Relaxed crystal structures

Sc3GaO6 (R-3), relaxed in r2SCAN:
{"group": "R-3", "cell": {"a": 8.775, "c": 10.232}, "sites": [["Sc", "18f", 0.0421, 0.2673, 0.2057], ["Ga", "3a", 0, 0, 0], ["Ga", "3b", 0, 0, 0.5], ["O", "18f", 0.0252, 0.208, 0.4005], ["O", "18f", 0.0273, 0.1868, 0.8788]]}

Sc3GaO6 (Ia-3), relaxed in r2SCAN:
{"group": "Ia-3", "cell": {"a": 9.701}, "sites": [["Sc", "24d", 0.9618, 0, 0.25], ["Ga", "8b", 0.25, 0.25, 0.25], ["O", "48e", 0.3875, 0.1595, 0.3798]]}

Ga2O3 (C2/m), relaxed in r2SCAN:
{"group": "C2/m", "cell": {"a": 12.276, "b": 3.045, "c": 5.817, "beta": 103.77}, "sites": [["Ga", "4i", 0.0905, 0, 0.2948], ["Ga", "4i", 0.3413, 0, 0.1856], ["O", "4i", 0.1645, 0, 0.6091], ["O", "4i", 0.1733, 0, 0.0632], ["O", "4i", 0.4963, 0, 0.7562]]}

ScGaO3 (P63cm), relaxed in r2SCAN:
{"group": "P6_3cm", "cell": {"a": 5.724, "c": 11.515}, "sites": [["Sc", "2a", 0, 0, 0], ["Sc", "4b", "1/3", "2/3", 0.0386], ["Ga", "6c", 0.3339, 0, 0.273], ["O", "2a", 0, 0, 0.2991], ["O", "4b", "1/3", "2/3", 0.2514], ["O", "6c", 0.3059, 0, 0.1056], ["O", "6c", 0.3613, 0, 0.4382]]}

ScGaO3 (C2/m), relaxed in r2SCAN:
{"group": "C2/m", "cell": {"a": 12.804, "b": 3.169, "c": 5.955, "beta": 102.35}, "sites": [["Ga", "4i", 0.0902, 0, 0.2908], ["Sc", "4i", 0.3447, 0, 0.189], ["O", "4i", 0.1577, 0, 0.5955], ["O", "4i", 0.1724, 0, 0.0679], ["O", "4i", 0.4885, 0, 0.7543]]}

Ga2Al4O9 (P-3c1), relaxed in r2SCAN:
{"group": "P-3c1", "cell": {"a": 4.835, "c": 13.154}, "sites": [["Ga", "4c", 0, 0, 0.1448], ["Al", "4d", "1/3", "2/3", 0.018], ["Al", "4d", "1/3", "2/3", 0.3143], ["O", "6f", 0.3165, 0, 0.25], ["O", "12g", 0.0276, 0.372, 0.9181]]}

Ga2Al4O9 (C2/m), relaxed in r2SCAN:
{"group": "C2/m", "cell": {"a": 11.939, "b": 8.818, "c": 5.691, "beta": 104.2}, "sites": [["Al", "4i", 0.0911, 0, 0.297], ["Ga", "8j", 0.0912, 0.3323, 0.2962], ["Al", "4i", 0.3388, 0, 0.1812], ["Al", "8j", 0.3413, 0.3349, 0.1824], ["O", "4i", 0.162, 0, 0.6087], ["O", "8j", 0.1647, 0.3323, 0.6178], ["O", "4i", 0.1725, 0, 0.0676], ["O", "8j", 0.1757, 0.3344, 0.0604], ["O", "4i", 0.5019, 0, 0.7596], ["O", "8j", 0.4983, 0.3393, 0.758]]}
